Relaxed surfaces of Gd2W2O9 (P21/c)

Miller indices refer to the conventional cell with roughly a = 7.7 Å, b = 9.8 Å, c = 9.3 Å, beta = 108.2°. A slab's termination, or an adsorbate's site, needn't be the most stable one. Unless it was free, the lattice is the bulk crystal's, which may come from another functional.

A (102) slab with OH added as an adsorbate (Gd24HO109W24, net moment 1 μB), relaxed in r2SCAN with the first 48 atoms held:
158
Lattice="9.7256 0 0 0 19.9844 0 0 0 25.1725" pbc="T T F"
O 7.027 7.433 6.208
O 7.559 17.424 6.208
O 5.781 4.557 6.788
O 8.804 14.549 6.786
O 3.931 1.804 6.871
O 1.119 9.108 6.896
O 0.929 11.794 6.872
O 3.737 19.1 6.896
O 3.849 8.022 7.078
O 1.009 18.014 7.081
O 8.757 3.473 7.189
O 5.828 13.464 7.189
O 2.591 4.12 7.555
O 2.267 14.11 7.557
O 1.657 0.754 7.782
O 3.201 10.742 7.784
W 7.033 4.034 7.917
Gd 4.151 5.861 7.943
W 7.227 7.704 7.885
O 6.976 9.571 7.886
W 7.551 14.027 7.916
Gd 0.706 15.851 7.945
W 7.359 17.698 7.885
O 7.609 19.564 7.885
O 7.986 5.748 8.004
W 2.396 8.585 7.979
O 6.598 15.738 8.003
W 2.463 18.573 7.981
Gd 9.072 1.417 8.124
O 6.773 2.192 8.091
W 2.722 2.316 8.054
Gd 5.515 11.409 8.127
O 7.811 12.184 8.091
W 2.136 12.307 8.056
Gd 5.343 0.387 8.24
Gd 9.24 10.379 8.241
O 1.909 6.84 8.276
O 2.95 16.83 8.275
Gd 0.412 4.937 8.382
Gd 4.448 14.927 8.383
O 8.878 8.043 8.711
O 5.707 18.034 8.71
O 5.807 7.168 8.884
O 8.776 17.16 8.885
O 1.016 2.82 9.067
O 3.844 12.81 9.066
O 3.838 2.151 9.433
O 1.02 12.144 9.434
O 6.023 4.513 9.417
O 8.565 14.519 9.406
O 1.362 9.372 9.521
O 3.508 19.365 9.52
O 1.187 18.683 9.725
O 8.396 3.807 9.789
O 3.679 8.683 9.758
O 6.185 13.8 9.775
O 3.652 5.852 10.204
O 1.218 15.832 10.204
O 8.803 1.177 10.335
O 5.775 11.164 10.328
O 5.846 0.338 10.508
O 8.733 10.327 10.499
O 0.814 5.193 10.603
O 4.047 15.187 10.617
O 6.992 16.25 10.948
O 7.581 6.248 10.986
Gd 9.255 8.059 11.009
Gd 5.308 18.055 10.975
W 7.31 14.445 11.14
O 1.99 1.084 11.249
W 7.269 4.439 11.156
W 2.626 9.264 11.18
W 2.234 19.268 11.155
O 6.631 2.534 11.334
Gd 0.514 2.862 11.332
Gd 5.372 7.155 11.344
O 1.769 7.453 11.346
O 2.858 11.071 11.274
O 7.962 12.546 11.287
Gd 4.345 12.84 11.349
Gd 9.204 17.137 11.314
O 3.074 17.45 11.343
O 6.849 8.926 11.439
O 7.724 18.902 11.408
W 7.481 0.719 11.512
W 2.418 5.55 11.503
W 7.114 10.73 11.493
W 2.444 15.544 11.513
Gd 4.402 1.918 11.685
O 2.732 3.746 11.681
Gd 0.464 11.915 11.69
O 2.132 13.74 11.702
O 8.906 14.82 12.043
O 5.671 4.809 12.068
O 0.976 9.641 12.173
O 3.864 19.644 12.156
O 0.909 18.814 12.328
O 3.923 8.813 12.379
O 6.07 14.166 12.439
O 8.5 4.133 12.456
O 8.517 1.295 12.941
O 3.525 6.182 12.885
O 6.079 11.411 12.893
O 1.327 16.181 12.888
O 8.392 10.668 13.114
O 6.203 0.596 13.153
O 1.143 5.448 13.231
O 5.872 17.814 13.227
O 8.638 7.836 13.295
O 3.704 15.456 13.274
O 8.702 17.19 13.598
O 5.85 7.178 13.664
O 0.935 2.772 13.751
O 3.898 12.797 13.799
O 4.012 1.93 13.956
O 0.843 11.933 13.966
Gd 5.232 5.014 14.286
O 7.834 13.244 14.337
Gd 9.314 15.076 14.275
O 6.753 3.121 14.398
Gd 0.424 9.593 14.427
Gd 4.358 19.584 14.425
O 6.559 9.476 14.539
Gd 0.649 18.577 14.545
O 3.085 4.199 14.624
O 1.853 7.768 14.608
W 7.343 11.511 14.646
W 6.991 17.676 14.605
O 2.936 17.787 14.569
W 7.23 1.369 14.7
Gd 9.003 4.044 14.71
W 2.113 5.922 14.747
W 7.527 7.596 14.69
Gd 4.155 8.515 14.65
O 1.728 14.24 14.679
Gd 5.533 14.195 14.678
O 2.116 0.4 14.783
W 2.352 2.274 14.77
O 2.717 10.388 14.832
W 2.487 12.254 14.803
W 2.673 15.945 14.762
O 8.048 19.249 14.885
O 7.511 5.792 15.071
O 7.129 15.886 15.117
O 3.813 6.425 15.49
O 0.957 16.526 15.491
O 8.694 1.922 15.593
O 5.899 12.046 15.57
O 5.951 0.87 15.789
O 8.695 8.257 15.844
O 8.578 10.943 15.757
O 5.782 18.186 15.788
O 0.871 5.376 15.876
O 3.93 15.44 15.896
O 6.018 8.087 16.163
O 2.115 2.547 16.444
O 2.674 12.553 16.478
H 6.426 8.597 16.874

A (102) slab with O added as an adsorbate (Gd24O109W24), relaxed in r2SCAN with the first 48 atoms held:
157
Lattice="9.7256 0 0 0 19.9844 0 0 0 25.1725" pbc="T T F"
O 7.027 7.433 6.208
O 7.559 17.424 6.208
O 5.781 4.557 6.788
O 8.804 14.549 6.786
O 3.931 1.804 6.871
O 1.119 9.108 6.896
O 0.929 11.794 6.872
O 3.737 19.1 6.896
O 3.849 8.022 7.078
O 1.009 18.014 7.081
O 8.757 3.473 7.189
O 5.828 13.464 7.189
O 2.591 4.12 7.555
O 2.267 14.11 7.557
O 1.657 0.754 7.782
O 3.201 10.742 7.784
W 7.033 4.034 7.917
Gd 4.151 5.861 7.943
W 7.227 7.704 7.885
O 6.976 9.571 7.886
W 7.551 14.027 7.916
Gd 0.706 15.851 7.945
W 7.359 17.698 7.885
O 7.609 19.564 7.885
O 7.986 5.748 8.004
W 2.396 8.585 7.979
O 6.598 15.738 8.003
W 2.463 18.573 7.981
Gd 9.072 1.417 8.124
O 6.773 2.192 8.091
W 2.722 2.316 8.054
Gd 5.515 11.409 8.127
O 7.811 12.184 8.091
W 2.136 12.307 8.056
Gd 5.343 0.387 8.24
Gd 9.24 10.379 8.241
O 1.909 6.84 8.276
O 2.95 16.83 8.275
Gd 0.412 4.937 8.382
Gd 4.448 14.927 8.383
O 8.878 8.043 8.711
O 5.707 18.034 8.71
O 5.807 7.168 8.884
O 8.776 17.16 8.885
O 1.016 2.82 9.067
O 3.844 12.81 9.066
O 3.838 2.151 9.433
O 1.02 12.144 9.434
O 6.025 4.509 9.417
O 8.562 14.514 9.409
O 1.352 9.377 9.521
O 3.508 19.365 9.52
O 3.667 8.691 9.734
O 1.189 18.682 9.724
O 8.398 3.795 9.791
O 6.185 13.795 9.78
O 3.647 5.848 10.205
O 1.218 15.832 10.204
O 8.814 1.162 10.334
O 5.77 11.165 10.344
O 5.848 0.332 10.508
O 8.729 10.326 10.51
O 0.813 5.192 10.608
O 4.046 15.183 10.619
O 7.581 6.233 10.982
Gd 9.245 8.054 11.019
O 6.988 16.241 10.955
Gd 5.312 18.057 10.975
W 7.308 14.438 11.146
W 7.271 4.428 11.157
W 2.615 9.264 11.163
W 2.234 19.266 11.155
O 1.993 1.083 11.252
O 6.644 2.516 11.328
Gd 0.516 2.858 11.333
Gd 5.378 7.135 11.344
O 1.768 7.453 11.346
O 2.848 11.071 11.274
O 7.955 12.537 11.309
Gd 9.201 17.133 11.314
O 3.074 17.448 11.341
O 6.847 8.916 11.43
Gd 4.338 12.841 11.35
O 7.719 18.891 11.403
W 7.49 0.713 11.51
W 2.416 5.547 11.507
W 7.109 10.718 11.504
W 2.444 15.546 11.513
Gd 4.41 1.915 11.682
O 2.733 3.744 11.684
Gd 0.462 11.911 11.688
O 2.128 13.741 11.703
O 8.905 14.815 12.046
O 5.662 4.77 12.055
O 0.972 9.638 12.171
O 3.866 19.641 12.155
O 3.938 8.81 12.335
O 0.908 18.812 12.327
O 6.07 14.153 12.449
O 8.498 4.129 12.465
O 8.526 1.283 12.939
O 3.527 6.188 12.886
O 6.083 11.372 12.929
O 1.326 16.182 12.887
O 8.369 10.629 13.139
O 6.21 0.587 13.156
O 1.153 5.439 13.238
O 5.869 17.808 13.229
O 8.623 7.799 13.283
O 3.705 15.458 13.278
O 5.881 7.119 13.626
O 8.702 17.192 13.599
O 0.94 2.768 13.753
O 3.893 12.797 13.795
O 4.018 1.927 13.954
O 0.831 11.939 13.96
Gd 5.238 4.993 14.275
Gd 9.321 15.085 14.279
O 6.765 3.107 14.397
Gd 0.414 9.577 14.425
O 7.855 13.249 14.358
Gd 4.359 19.577 14.423
Gd 0.649 18.58 14.546
O 3.093 4.193 14.625
O 1.852 7.751 14.606
Gd 4.128 8.488 14.586
O 6.482 9.393 14.636
W 7.352 11.534 14.649
W 6.991 17.672 14.605
O 2.934 17.787 14.567
W 7.233 1.351 14.704
Gd 9.005 4.02 14.723
W 7.546 7.55 14.711
O 1.728 14.246 14.681
Gd 5.519 14.197 14.688
O 2.121 0.396 14.781
W 2.359 2.267 14.769
W 2.122 5.909 14.755
O 2.711 10.379 14.802
W 2.48 12.239 14.791
W 2.672 15.944 14.765
O 8.046 19.248 14.888
O 7.49 5.765 15.139
O 7.129 15.883 15.117
O 3.834 6.422 15.494
O 0.956 16.532 15.493
O 8.703 1.907 15.592
O 5.899 12.055 15.561
O 5.951 0.865 15.793
O 8.769 8.195 15.81
O 6.134 8.578 15.833
O 8.568 10.916 15.751
O 5.783 18.184 15.79
O 0.88 5.361 15.881
O 3.928 15.443 15.902
O 2.125 2.541 16.443
O 2.657 12.537 16.466

A (102) slab with O added as an adsorbate (Gd24O109W24, net moment 2 μB), relaxed in r2SCAN with the first 48 atoms held:
157
Lattice="9.7256 0 0 0 19.9844 0 0 0 25.1725" pbc="T T F"
O 7.027 7.433 6.208
O 7.559 17.424 6.208
O 5.781 4.557 6.788
O 8.804 14.549 6.786
O 3.931 1.804 6.871
O 1.119 9.108 6.896
O 0.929 11.794 6.872
O 3.737 19.1 6.896
O 3.849 8.022 7.078
O 1.009 18.014 7.081
O 8.757 3.473 7.189
O 5.828 13.464 7.189
O 2.591 4.12 7.555
O 2.267 14.11 7.557
O 1.657 0.754 7.782
O 3.201 10.742 7.784
W 7.033 4.034 7.917
Gd 4.151 5.861 7.943
W 7.227 7.704 7.885
O 6.976 9.571 7.886
W 7.551 14.027 7.916
Gd 0.706 15.851 7.945
W 7.359 17.698 7.885
O 7.609 19.564 7.885
O 7.986 5.748 8.004
W 2.396 8.585 7.979
O 6.598 15.738 8.003
W 2.463 18.573 7.981
Gd 9.072 1.417 8.124
O 6.773 2.192 8.091
W 2.722 2.316 8.054
Gd 5.515 11.409 8.127
O 7.811 12.184 8.091
W 2.136 12.307 8.056
Gd 5.343 0.387 8.24
Gd 9.24 10.379 8.241
O 1.909 6.84 8.276
O 2.95 16.83 8.275
Gd 0.412 4.937 8.382
Gd 4.448 14.927 8.383
O 8.878 8.043 8.711
O 5.707 18.034 8.71
O 5.807 7.168 8.884
O 8.776 17.16 8.885
O 1.016 2.82 9.067
O 3.844 12.81 9.066
O 3.838 2.151 9.433
O 1.02 12.144 9.434
O 6.026 4.512 9.418
O 8.563 14.516 9.407
O 1.359 9.376 9.521
O 3.509 19.365 9.52
O 3.676 8.687 9.747
O 1.188 18.685 9.724
O 8.399 3.807 9.79
O 6.182 13.8 9.778
O 3.655 5.855 10.204
O 1.217 15.833 10.203
O 8.803 1.177 10.336
O 5.772 11.163 10.329
O 5.848 0.338 10.508
O 8.728 10.326 10.501
O 0.817 5.193 10.603
O 4.047 15.191 10.616
O 7.584 6.246 10.989
Gd 9.253 8.061 11.014
O 6.993 16.248 10.953
Gd 5.307 18.054 10.975
W 7.306 14.442 11.143
O 1.993 1.084 11.25
W 7.275 4.434 11.161
W 2.621 9.268 11.169
W 2.234 19.267 11.155
O 6.632 2.534 11.338
Gd 0.52 2.861 11.33
Gd 5.375 7.147 11.341
O 1.771 7.456 11.345
O 2.862 11.072 11.27
O 7.951 12.542 11.292
Gd 4.346 12.841 11.349
Gd 9.204 17.132 11.316
O 3.073 17.451 11.343
O 6.843 8.92 11.438
O 7.727 18.9 11.408
W 7.483 0.716 11.512
W 2.42 5.553 11.504
W 7.106 10.725 11.498
W 2.443 15.543 11.512
Gd 4.403 1.917 11.685
O 2.738 3.749 11.68
Gd 0.453 11.922 11.687
O 2.131 13.74 11.698
O 8.906 14.809 12.044
O 5.678 4.812 12.077
O 0.978 9.649 12.166
O 3.865 19.644 12.158
O 0.908 18.814 12.329
O 3.93 8.812 12.361
O 6.069 14.164 12.445
O 8.508 4.127 12.457
O 8.52 1.291 12.942
O 3.531 6.186 12.881
O 6.068 11.392 12.9
O 1.324 16.181 12.884
O 8.386 10.667 13.116
O 6.206 0.593 13.153
O 1.15 5.45 13.229
O 5.873 17.812 13.227
O 8.653 7.861 13.292
O 3.699 15.458 13.268
O 8.702 17.181 13.598
O 0.948 2.771 13.744
O 5.848 7.166 13.686
O 3.899 12.802 13.795
O 4.02 1.935 13.96
O 0.835 11.945 13.956
Gd 5.242 5.015 14.296
O 7.821 13.225 14.346
Gd 9.309 15.065 14.276
O 6.762 3.117 14.403
Gd 0.427 9.608 14.421
Gd 4.364 19.584 14.425
Gd 0.645 18.574 14.545
O 3.094 4.21 14.63
O 1.855 7.776 14.59
Gd 4.126 8.549 14.614
O 6.571 9.439 14.565
W 6.991 17.669 14.605
O 2.938 17.789 14.569
W 7.235 1.366 14.701
Gd 9.018 4.036 14.714
W 2.122 5.929 14.744
W 7.563 7.594 14.707
W 7.335 11.486 14.66
O 1.727 14.238 14.674
Gd 5.542 14.176 14.691
O 2.121 0.402 14.786
W 2.358 2.272 14.77
O 2.703 10.4 14.815
W 2.48 12.273 14.795
W 2.675 15.95 14.758
O 8.05 19.239 14.885
O 7.548 5.779 15.043
O 7.13 15.878 15.117
O 3.82 6.453 15.485
O 0.958 16.522 15.486
O 8.704 1.908 15.592
O 5.89 12.03 15.576
O 5.956 0.864 15.789
O 8.588 10.937 15.756
O 5.782 18.18 15.788
O 0.881 5.386 15.873
O 8.721 8.24 15.87
O 3.929 15.44 15.892
O 6.021 7.924 16.077
O 2.112 2.558 16.441
O 2.677 12.555 16.472

A (102) slab with O2H added as an adsorbate (Gd24HO110W24, net moment 1 μB), relaxed in r2SCAN with the first 48 atoms held:
159
Lattice="9.7256 0 0 0 19.9844 0 0 0 25.1725" pbc="T T F"
O 7.027 7.433 6.208
O 7.559 17.424 6.208
O 5.781 4.557 6.788
O 8.804 14.549 6.786
O 3.931 1.804 6.871
O 1.119 9.108 6.896
O 0.929 11.794 6.872
O 3.737 19.1 6.896
O 3.849 8.022 7.078
O 1.009 18.014 7.081
O 8.757 3.473 7.189
O 5.828 13.464 7.189
O 2.591 4.12 7.555
O 2.267 14.11 7.557
O 1.657 0.754 7.782
O 3.201 10.742 7.784
W 7.033 4.034 7.917
Gd 4.151 5.861 7.943
W 7.227 7.704 7.885
O 6.976 9.571 7.886
W 7.551 14.027 7.916
Gd 0.706 15.851 7.945
W 7.359 17.698 7.885
O 7.609 19.564 7.885
O 7.986 5.748 8.004
W 2.396 8.585 7.979
O 6.598 15.738 8.003
W 2.463 18.573 7.981
Gd 9.072 1.417 8.124
O 6.773 2.192 8.091
W 2.722 2.316 8.054
Gd 5.515 11.409 8.127
O 7.811 12.184 8.091
W 2.136 12.307 8.056
Gd 5.343 0.387 8.24
Gd 9.24 10.379 8.241
O 1.909 6.84 8.276
O 2.95 16.83 8.275
Gd 0.412 4.937 8.382
Gd 4.448 14.927 8.383
O 8.878 8.043 8.711
O 5.707 18.034 8.71
O 5.807 7.168 8.884
O 8.776 17.16 8.885
O 1.016 2.82 9.067
O 3.844 12.81 9.066
O 3.838 2.151 9.433
O 1.02 12.144 9.434
O 6.024 4.514 9.416
O 8.56 14.514 9.41
O 1.355 9.374 9.521
O 3.51 19.365 9.521
O 3.674 8.69 9.739
O 1.188 18.691 9.722
O 8.398 3.807 9.785
O 6.179 13.798 9.782
O 3.651 5.851 10.205
O 1.214 15.834 10.202
O 8.803 1.179 10.34
O 5.774 11.159 10.33
O 5.849 0.337 10.508
O 8.732 10.326 10.498
O 0.817 5.192 10.608
O 4.046 15.193 10.614
O 7.59 6.247 10.982
Gd 9.26 8.066 10.993
O 6.994 16.241 10.963
Gd 5.306 18.051 10.978
W 7.305 14.434 11.147
W 7.273 4.437 11.153
W 2.621 9.274 11.161
W 2.234 19.266 11.155
O 1.994 1.085 11.258
O 6.634 2.538 11.333
Gd 0.52 2.861 11.339
Gd 5.381 7.149 11.339
O 1.775 7.457 11.342
O 2.863 11.075 11.263
O 7.943 12.534 11.294
Gd 4.347 12.841 11.346
Gd 9.204 17.123 11.322
O 3.071 17.454 11.342
O 6.858 8.913 11.431
O 7.729 18.9 11.411
W 7.479 0.714 11.513
W 2.419 5.556 11.507
W 7.106 10.72 11.505
W 2.441 15.54 11.513
Gd 4.403 1.92 11.689
O 2.733 3.751 11.693
Gd 0.443 11.92 11.691
O 2.13 13.738 11.696
O 8.908 14.79 12.049
O 5.677 4.819 12.065
O 0.983 9.649 12.163
O 3.867 19.644 12.16
O 0.905 18.811 12.325
O 3.933 8.818 12.351
O 8.508 4.136 12.453
O 6.072 14.151 12.453
O 8.519 1.294 12.946
O 3.528 6.189 12.887
O 6.057 11.349 12.909
O 1.319 16.179 12.882
O 6.202 0.61 13.146
O 8.393 10.655 13.115
O 1.146 5.466 13.246
O 5.879 17.825 13.233
O 8.681 7.854 13.279
O 3.693 15.46 13.255
O 8.702 17.162 13.6
O 5.843 7.197 13.662
O 0.94 2.801 13.774
O 3.911 12.804 13.797
O 4.007 1.938 13.96
O 0.851 11.935 13.96
Gd 5.261 5.05 14.286
Gd 9.302 15.037 14.28
O 6.754 3.142 14.389
Gd 0.464 9.607 14.423
O 7.803 13.158 14.369
Gd 4.371 19.586 14.425
Gd 0.649 18.553 14.539
O 1.888 7.788 14.593
Gd 4.169 8.557 14.58
W 6.997 17.666 14.611
O 2.945 17.782 14.581
W 7.245 1.399 14.689
Gd 9.002 4.113 14.703
O 3.103 4.228 14.653
W 7.559 7.681 14.654
O 6.566 9.37 14.73
W 7.316 11.396 14.678
Gd 5.581 14.127 14.707
O 1.731 14.227 14.67
O 2.108 0.406 14.787
W 2.354 2.273 14.781
W 2.14 5.936 14.75
O 2.733 10.403 14.815
W 2.493 12.275 14.797
W 2.685 15.939 14.754
O 8.06 19.23 14.885
O 7.486 5.845 15.054
O 7.132 15.866 15.12
O 3.848 6.479 15.496
O 0.962 16.501 15.483
O 8.697 1.959 15.59
O 5.883 11.981 15.598
O 5.97 0.875 15.775
O 8.744 8.222 15.845
O 8.608 10.9 15.76
O 5.788 18.177 15.795
O 0.892 5.412 15.883
O 3.938 15.42 15.883
O 2.152 2.55 16.46
O 5.945 7.838 16.51
O 2.686 12.548 16.478
O 6.42 7.675 17.741
H 5.745 8.084 18.317

A (102) slab with O2H added as an adsorbate (Gd24HO110W24, net moment 1 μB), relaxed in r2SCAN with the first 48 atoms held:
159
Lattice="9.7256 0 0 0 19.9844 0 0 0 25.1725" pbc="T T F"
O 7.027 7.433 6.208
O 7.559 17.424 6.208
O 5.781 4.557 6.788
O 8.804 14.549 6.786
O 3.931 1.804 6.871
O 1.119 9.108 6.896
O 0.929 11.794 6.872
O 3.737 19.1 6.896
O 3.849 8.022 7.078
O 1.009 18.014 7.081
O 8.757 3.473 7.189
O 5.828 13.464 7.189
O 2.591 4.12 7.555
O 2.267 14.11 7.557
O 1.657 0.754 7.782
O 3.201 10.742 7.784
W 7.033 4.034 7.917
Gd 4.151 5.861 7.943
W 7.227 7.704 7.885
O 6.976 9.571 7.886
W 7.551 14.027 7.916
Gd 0.706 15.851 7.945
W 7.359 17.698 7.885
O 7.609 19.564 7.885
O 7.986 5.748 8.004
W 2.396 8.585 7.979
O 6.598 15.738 8.003
W 2.463 18.573 7.981
Gd 9.072 1.417 8.124
O 6.773 2.192 8.091
W 2.722 2.316 8.054
Gd 5.515 11.409 8.127
O 7.811 12.184 8.091
W 2.136 12.307 8.056
Gd 5.343 0.387 8.24
Gd 9.24 10.379 8.241
O 1.909 6.84 8.276
O 2.95 16.83 8.275
Gd 0.412 4.937 8.382
Gd 4.448 14.927 8.383
O 8.878 8.043 8.711
O 5.707 18.034 8.71
O 5.807 7.168 8.884
O 8.776 17.16 8.885
O 1.016 2.82 9.067
O 3.844 12.81 9.066
O 3.838 2.151 9.433
O 1.02 12.144 9.434
O 6.029 4.509 9.422
O 8.563 14.516 9.407
O 1.361 9.372 9.52
O 3.507 19.364 9.52
O 1.186 18.681 9.725
O 8.401 3.807 9.793
O 3.68 8.684 9.762
O 6.185 13.797 9.774
O 3.665 5.857 10.202
O 1.217 15.833 10.203
O 8.801 1.18 10.335
O 5.767 11.163 10.334
O 5.845 0.342 10.509
O 8.729 10.324 10.502
O 0.826 5.191 10.594
O 4.044 15.184 10.617
O 6.985 16.247 10.947
O 7.591 6.248 10.989
Gd 9.257 8.057 11.013
Gd 5.309 18.058 10.974
W 7.308 14.444 11.14
O 1.99 1.083 11.245
W 7.278 4.439 11.163
W 2.629 9.263 11.185
W 2.232 19.267 11.155
O 6.627 2.538 11.347
Gd 0.522 2.867 11.324
O 1.772 7.45 11.344
O 2.851 11.073 11.274
O 7.956 12.541 11.299
Gd 4.336 12.844 11.347
Gd 9.199 17.14 11.311
O 3.073 17.447 11.341
Gd 5.373 7.158 11.359
O 6.845 8.921 11.439
O 7.722 18.904 11.405
W 7.483 0.722 11.514
W 2.429 5.55 11.497
W 7.108 10.725 11.492
W 2.442 15.547 11.511
Gd 4.399 1.912 11.683
O 2.745 3.745 11.67
Gd 0.468 11.908 11.684
O 2.129 13.742 11.7
O 8.903 14.827 12.036
O 5.69 4.832 12.091
O 0.974 9.636 12.176
O 3.862 19.64 12.155
O 0.908 18.815 12.33
O 3.92 8.82 12.387
O 6.064 14.159 12.438
O 8.508 4.121 12.458
O 8.512 1.291 12.944
O 3.541 6.184 12.876
O 6.085 11.375 12.914
O 1.326 16.182 12.887
O 8.381 10.642 13.122
O 6.203 0.58 13.16
O 1.152 5.434 13.209
O 5.867 17.802 13.223
O 8.607 7.852 13.307
O 3.704 15.455 13.279
O 8.7 17.198 13.593
O 0.944 2.748 13.731
O 5.856 7.239 13.722
O 3.893 12.791 13.795
O 0.836 11.948 13.949
O 4.02 1.916 13.957
Gd 5.233 5.019 14.299
O 7.86 13.278 14.301
Gd 9.324 15.097 14.27
O 6.749 3.102 14.414
Gd 0.409 9.592 14.434
Gd 4.352 19.575 14.426
Gd 0.641 18.589 14.549
O 3.089 4.182 14.598
O 1.827 7.749 14.606
W 7.379 11.563 14.605
W 6.985 17.67 14.603
O 2.93 17.79 14.559
W 7.212 1.346 14.71
Gd 9.013 3.98 14.72
W 2.098 5.903 14.736
W 7.548 7.545 14.73
Gd 4.094 8.514 14.696
O 1.727 14.248 14.681
Gd 5.515 14.213 14.676
O 2.121 0.394 14.787
W 2.358 2.268 14.763
O 2.684 10.389 14.834
W 2.476 12.259 14.797
W 2.67 15.953 14.763
O 6.52 9.448 14.902
O 8.038 19.242 14.892
O 7.566 5.741 15.023
O 7.132 15.883 15.115
O 3.786 6.395 15.478
O 5.93 12.084 15.538
O 0.956 16.539 15.492
O 8.692 1.877 15.596
O 8.604 10.99 15.727
O 5.936 0.854 15.802
O 5.772 18.175 15.784
O 0.865 5.339 15.863
O 8.72 8.242 15.857
H 6.46 9.549 15.867
O 3.926 15.453 15.9
O 2.096 2.553 16.431
O 2.671 12.562 16.47
O 6.222 7.414 16.563
O 5.23 8.238 16.829

A (102) slab with O2H added as an adsorbate (Gd24HO110W24, net moment 1 μB), relaxed in r2SCAN with the first 48 atoms held:
159
Lattice="9.7256 0 0 0 19.9844 0 0 0 25.1725" pbc="T T F"
O 7.027 7.433 6.208
O 7.559 17.424 6.208
O 5.781 4.557 6.788
O 8.804 14.549 6.786
O 3.931 1.804 6.871
O 1.119 9.108 6.896
O 0.929 11.794 6.872
O 3.737 19.1 6.896
O 3.849 8.022 7.078
O 1.009 18.014 7.081
O 8.757 3.473 7.189
O 5.828 13.464 7.189
O 2.591 4.12 7.555
O 2.267 14.11 7.557
O 1.657 0.754 7.782
O 3.201 10.742 7.784
W 7.033 4.034 7.917
Gd 4.151 5.861 7.943
W 7.227 7.704 7.885
O 6.976 9.571 7.886
W 7.551 14.027 7.916
Gd 0.706 15.851 7.945
W 7.359 17.698 7.885
O 7.609 19.564 7.885
O 7.986 5.748 8.004
W 2.396 8.585 7.979
O 6.598 15.738 8.003
W 2.463 18.573 7.981
Gd 9.072 1.417 8.124
O 6.773 2.192 8.091
W 2.722 2.316 8.054
Gd 5.515 11.409 8.127
O 7.811 12.184 8.091
W 2.136 12.307 8.056
Gd 5.343 0.387 8.24
Gd 9.24 10.379 8.241
O 1.909 6.84 8.276
O 2.95 16.83 8.275
Gd 0.412 4.937 8.382
Gd 4.448 14.927 8.383
O 8.878 8.043 8.711
O 5.707 18.034 8.71
O 5.807 7.168 8.884
O 8.776 17.16 8.885
O 1.016 2.82 9.067
O 3.844 12.81 9.066
O 3.838 2.151 9.433
O 1.02 12.144 9.434
O 6.029 4.512 9.419
O 8.559 14.511 9.412
O 1.349 9.377 9.52
O 3.51 19.366 9.52
O 3.667 8.699 9.727
O 1.189 18.691 9.722
O 8.404 3.806 9.789
O 6.18 13.796 9.783
O 3.656 5.855 10.203
O 1.214 15.836 10.201
O 8.806 1.178 10.338
O 5.768 11.163 10.336
O 5.851 0.339 10.508
O 8.728 10.327 10.505
O 0.824 5.193 10.605
O 4.045 15.191 10.613
O 7.597 6.243 10.981
Gd 9.256 8.063 11.001
O 6.991 16.239 10.965
Gd 5.307 18.054 10.977
W 7.283 4.434 11.16
W 2.614 9.276 11.154
W 7.303 14.434 11.15
W 2.235 19.268 11.155
O 1.996 1.086 11.255
O 6.638 2.537 11.336
Gd 0.525 2.862 11.335
Gd 5.387 7.139 11.338
O 1.775 7.458 11.341
O 2.858 11.077 11.264
O 7.939 12.53 11.31
Gd 4.341 12.847 11.345
Gd 9.203 17.125 11.321
O 3.072 17.453 11.34
O 6.852 8.911 11.421
O 7.73 18.899 11.408
W 7.484 0.714 11.512
W 2.424 5.557 11.507
W 7.099 10.715 11.506
W 2.441 15.545 11.511
Gd 4.408 1.921 11.687
O 2.743 3.753 11.688
Gd 0.444 11.921 11.686
O 2.128 13.741 11.694
O 8.907 14.793 12.048
O 5.688 4.819 12.075
O 0.98 9.65 12.16
O 3.868 19.644 12.158
O 3.939 8.817 12.331
O 0.908 18.813 12.327
O 8.516 4.132 12.459
O 6.07 14.148 12.456
O 8.524 1.29 12.943
O 3.545 6.198 12.879
O 6.059 11.323 12.927
O 1.319 16.181 12.879
O 6.207 0.604 13.148
O 8.38 10.635 13.132
O 1.163 5.462 13.237
O 5.878 17.823 13.23
O 8.646 7.865 13.278
O 3.694 15.464 13.256
O 8.703 17.169 13.598
O 5.864 7.216 13.668
O 0.951 2.796 13.762
O 3.91 12.808 13.787
O 4.017 1.937 13.959
O 0.844 11.943 13.951
Gd 5.269 5.053 14.296
Gd 9.31 15.053 14.28
O 6.762 3.134 14.397
Gd 0.458 9.603 14.423
O 7.816 13.183 14.361
Gd 4.371 19.586 14.426
Gd 4.144 8.544 14.548
Gd 0.648 18.565 14.543
O 3.115 4.229 14.644
O 1.884 7.783 14.57
W 6.995 17.666 14.609
O 2.943 17.788 14.573
W 7.243 1.387 14.692
Gd 9.016 4.08 14.718
W 2.147 5.933 14.748
W 7.567 7.646 14.689
W 7.341 11.436 14.667
Gd 5.563 14.142 14.71
O 1.733 14.235 14.666
O 2.114 0.408 14.786
W 2.362 2.274 14.776
O 2.73 10.403 14.791
W 2.491 12.274 14.784
W 2.684 15.946 14.753
O 6.542 9.36 14.896
O 8.057 19.232 14.884
O 7.516 5.817 15.042
O 7.131 15.868 15.114
O 3.851 6.489 15.482
O 0.962 16.512 15.481
O 8.706 1.935 15.587
O 5.894 11.995 15.586
O 5.968 0.87 15.779
O 8.794 8.22 15.827
O 8.617 10.923 15.759
O 5.786 18.176 15.791
O 0.899 5.405 15.877
O 3.937 15.43 15.884
H 6.271 9.292 16.326
O 2.143 2.56 16.449
O 2.688 12.548 16.461
O 6.268 7.503 16.705
O 5.965 8.704 17.161
